Relaxed structures: Pm-3m BaSnO3(100) on Pm-3m UO3(100)

2 cells of BaSnO3(100) on 2 of UO3(100), with [01-1] along [011]; the film is strained by +0.2% and +0.2% in the plane and +0.1% along its normal. The learned potential PET-MAD placed the film on the substrate, for up to three pairs of terminations. DFT then relaxed up to 6 Å on each side of the interface, with the rest of the substrate held and the rest of the film rigid, and the same atoms of each slab alone.

The interface (10 Ba, 60 O, 10 Sn and 10 U atoms), relaxed in r2SCAN+rVV10:
90
Lattice="4.1305 4.1305 0 -4.1305 4.1305 0 0 0 53.76" pbc="T T F"
O -4.093 4.109 7.38
O 1.879 4.49 9.107
O 0.348 2.189 9.195
O -1.961 3.721 9.25
U -0.039 4.107 9.239
U 4.094 4.108 9.162
O -0.429 6.019 9.155
O 4.051 4.109 11.066
O 0.026 4.147 11.422
U 0 0 13.364
O 0 2.065 13.364
O -2.065 4.13 13.364
U 0 4.131 13.364
O 2.065 4.13 13.364
O 0 6.196 13.364
O 0 0 15.429
O 0 4.131 15.429
U 0 0 17.494
O 0 2.065 17.494
O -2.065 4.13 17.494
U 0 4.131 17.494
O 2.065 4.13 17.494
O 0 6.196 17.494
O 0 0 19.559
O 0 4.131 19.559
U 0 0 21.625
O 0 2.065 21.625
O -2.065 4.13 21.625
U 0 4.131 21.625
O 2.065 4.13 21.625
O 0 6.196 21.625
O 3.974 4.286 23.639
O 0.205 3.93 23.75
O -2.519 2.523 24.085
U -3.418 3.423 25.377
U 0.643 3.494 25.701
O 0.705 1.422 25.89
O 2.716 3.434 25.895
O -1.341 3.525 26.169
O 0.61 5.478 26.17
O 0.758 3.377 27.894
O -3.517 3.525 27.881
Ba -1.365 1.372 27.961
Ba -1.409 5.545 27.975
Sn -3.45 3.456 29.931
O -1.374 3.452 29.932
O 0.688 5.511 29.931
O 0.677 1.397 30.016
Sn 0.684 3.453 29.984
O 2.741 3.458 30.015
Ba -1.381 1.387 32.027
O -3.425 3.432 32.007
O 0.665 3.473 32.029
Ba -1.379 5.516 32.028
O 0.688 1.384 34.076
Sn -3.442 3.449 34.076
O -1.377 3.449 34.076
Sn 0.688 3.449 34.076
O 2.753 3.449 34.076
O 0.688 5.514 34.076
Ba -1.377 1.384 36.139
O -3.442 3.449 36.139
O 0.688 3.449 36.139
Ba -1.377 5.514 36.139
O 0.688 1.384 38.203
Sn -3.442 3.449 38.203
O -1.377 3.449 38.203
Sn 0.688 3.449 38.203
O 2.753 3.449 38.203
O 0.688 5.514 38.203
Ba -1.377 1.384 40.267
O -3.442 3.449 40.267
O 0.688 3.449 40.267
Ba -1.377 5.514 40.267
O 0.69 1.384 42.324
Sn -3.441 3.449 42.319
O -1.376 3.448 42.325
Sn 0.689 3.449 42.319
O 2.754 3.448 42.325
O 0.69 5.514 42.324
Ba -1.379 1.381 44.432
O -3.443 3.448 44.378
O 0.688 3.448 44.378
Ba -1.379 5.511 44.432
O 0.691 1.382 46.419
Sn -3.444 3.447 46.403
O -1.379 3.446 46.419
Sn 0.686 3.447 46.403
O 2.752 3.446 46.419
O 0.691 5.512 46.419

The strained slab of Pm-3m BaSnO3(100) alone (10 Ba, 30 O and 10 Sn atoms), relaxed in r2SCAN+rVV10:
50
Lattice="4.1305 4.1305 0 -4.1305 4.1305 0 0 0 32" pbc="T T F"
O -3.373 3.389 6.746
O 0.757 3.389 6.746
Ba -1.308 1.324 6.88
Ba -1.308 5.454 6.88
O 0.758 1.324 8.81
Sn -3.373 3.389 8.78
O -1.308 3.389 8.81
Sn 0.758 3.389 8.78
O 2.823 3.389 8.81
O 0.758 5.455 8.81
Ba -1.308 1.325 10.877
O -3.373 3.39 10.856
O 0.758 3.39 10.856
Ba -1.308 5.455 10.877
O 0.758 1.325 12.912
Sn -3.372 3.39 12.912
O -1.307 3.39 12.912
Sn 0.758 3.39 12.912
O 2.823 3.39 12.912
O 0.758 5.456 12.912
Ba -1.307 1.325 14.976
O -3.372 3.39 14.976
O 0.758 3.39 14.976
Ba -1.307 5.456 14.976
O 0.758 1.325 17.039
Sn -3.372 3.39 17.039
O -1.307 3.39 17.039
Sn 0.758 3.39 17.039
O 2.823 3.39 17.039
O 0.758 5.456 17.039
Ba -1.307 1.325 19.103
O -3.372 3.39 19.103
O 0.758 3.39 19.103
Ba -1.307 5.456 19.103
O 0.76 1.325 21.16
Sn -3.371 3.39 21.155
O -1.306 3.389 21.161
Sn 0.759 3.39 21.155
O 2.825 3.389 21.161
O 0.761 5.455 21.16
O -3.373 3.389 23.215
O 0.758 3.389 23.215
Ba -1.308 1.322 23.268
Ba -1.308 5.452 23.268
Sn -3.374 3.388 25.239
Sn 0.757 3.388 25.239
O 0.761 1.323 25.255
O -1.309 3.387 25.255
O 2.822 3.387 25.255
O 0.761 5.453 25.255

The interface (10 Ba, 60 O, 10 Sn and 10 U atoms), relaxed in r2SCAN+rVV10:
90
Lattice="4.1305 4.1305 0 -4.1305 4.1305 0 0 0 53.76" pbc="T T F"
O -4.093 4.109 7.082
O 1.879 4.49 8.809
O 0.348 2.189 8.896
U -0.039 4.107 8.94
U 4.094 4.108 8.863
O -0.429 6.019 8.857
O -1.961 3.721 8.951
O 4.051 4.109 10.768
O 0.026 4.147 11.123
U 0 0 13.065
O 0 2.065 13.065
O -2.065 4.13 13.065
U 0 4.131 13.065
O 2.065 4.13 13.065
O 0 6.196 13.065
O 0 0 15.13
O 0 4.131 15.13
U 0 0 17.195
O 0 2.065 17.195
O -2.065 4.13 17.195
U 0 4.131 17.195
O 2.065 4.13 17.195
O 0 6.196 17.195
O 0 0 19.261
O 0 4.131 19.261
U 0 0 21.326
O 0 2.065 21.326
O -2.065 4.13 21.326
U 0 4.131 21.326
O 2.065 4.13 21.326
O 0 6.196 21.326
O -3.759 4.135 23.388
O -0.268 4.123 23.399
O 2.019 3.052 23.799
U 0.942 3.699 25.083
O 1.133 6.029 25.105
U -3.191 3.782 25.341
O 0.81 1.523 25.613
O 2.993 3.724 26.007
O -0.939 3.843 25.951
O -3.11 3.666 27.645
O 0.993 3.804 27.743
Sn -1.028 3.757 28.049
Sn 3.023 3.758 28.046
O -1.03 1.692 28.257
O -1.099 5.819 28.266
Ba 1.001 1.69 30.074
O -1.097 3.756 30.089
O 3.105 3.761 30.083
Ba 1.002 5.83 30.053
O -3.127 3.766 32.134
Sn -1.063 3.76 32.144
O 1.005 3.756 32.099
Sn 3.072 3.761 32.144
O -1.066 1.695 32.166
O -1.054 5.826 32.163
Ba 1.006 1.696 34.198
O -1.06 3.761 34.198
O 3.071 3.761 34.198
Ba 1.006 5.827 34.198
O -1.06 1.696 36.262
O -3.125 3.761 36.262
Sn -1.06 3.761 36.262
O 1.006 3.761 36.262
Sn 3.071 3.761 36.262
O -1.06 5.827 36.262
Ba 1.006 1.696 38.325
O -1.06 3.761 38.325
O 3.071 3.761 38.325
Ba 1.006 5.827 38.325
O -1.06 1.696 40.389
O -3.125 3.761 40.389
Sn -1.06 3.761 40.389
O 1.006 3.761 40.389
Sn 3.071 3.761 40.389
O -1.06 5.827 40.389
Ba 1.003 1.694 42.42
O -1.06 3.762 42.45
O 3.07 3.762 42.45
Ba 1.003 5.824 42.42
O -1.059 1.694 44.496
O -3.126 3.759 44.496
Sn -1.06 3.76 44.519
O 1.005 3.759 44.496
Sn 3.071 3.76 44.519
O -1.059 5.824 44.496
Ba 1.006 1.694 46.43
Ba 1.006 5.824 46.43
O -1.063 3.759 46.557
O 3.067 3.759 46.557

The strained slab of Pm-3m BaSnO3(100) alone (10 Ba, 30 O and 10 Sn atoms), relaxed in r2SCAN+rVV10:
50
Lattice="4.1305 4.1305 0 -4.1305 4.1305 0 0 0 32" pbc="T T F"
O -1.002 1.706 6.754
O -3.067 3.772 6.754
Sn -1.002 3.772 6.768
O 1.064 3.772 6.754
Sn 3.129 3.772 6.768
O -1.002 5.837 6.754
Ba 1.063 1.706 8.741
Ba 1.063 5.837 8.741
O -1.002 3.772 8.785
O 3.128 3.772 8.785
O -1.002 1.707 10.839
O -3.067 3.772 10.839
Sn -1.002 3.772 10.847
O 1.063 3.772 10.839
Sn 3.129 3.772 10.847
O -1.002 5.838 10.839
Ba 1.063 1.707 12.898
O -1.002 3.773 12.898
O 3.129 3.773 12.898
Ba 1.063 5.838 12.898
O -1.002 1.707 14.962
O -3.067 3.773 14.962
Sn -1.002 3.773 14.962
O 1.063 3.773 14.962
Sn 3.129 3.773 14.962
O -1.002 5.838 14.962
Ba 1.063 1.707 17.026
O -1.002 3.773 17.026
O 3.129 3.773 17.026
Ba 1.063 5.838 17.026
O -1.002 1.707 19.089
O -3.067 3.773 19.089
Sn -1.002 3.773 19.089
O 1.063 3.773 19.089
Sn 3.129 3.773 19.089
O -1.002 5.838 19.089
Ba 1.061 1.705 21.121
O -1.002 3.773 21.15
O 3.128 3.773 21.15
Ba 1.061 5.835 21.121
O -1.002 1.705 23.196
O -3.068 3.771 23.196
Sn -1.002 3.771 23.22
O 1.062 3.771 23.196
Sn 3.128 3.771 23.22
O -1.002 5.836 23.196
Ba 1.064 1.705 25.13
Ba 1.064 5.836 25.13
O -1.006 3.771 25.257
O 3.125 3.771 25.257
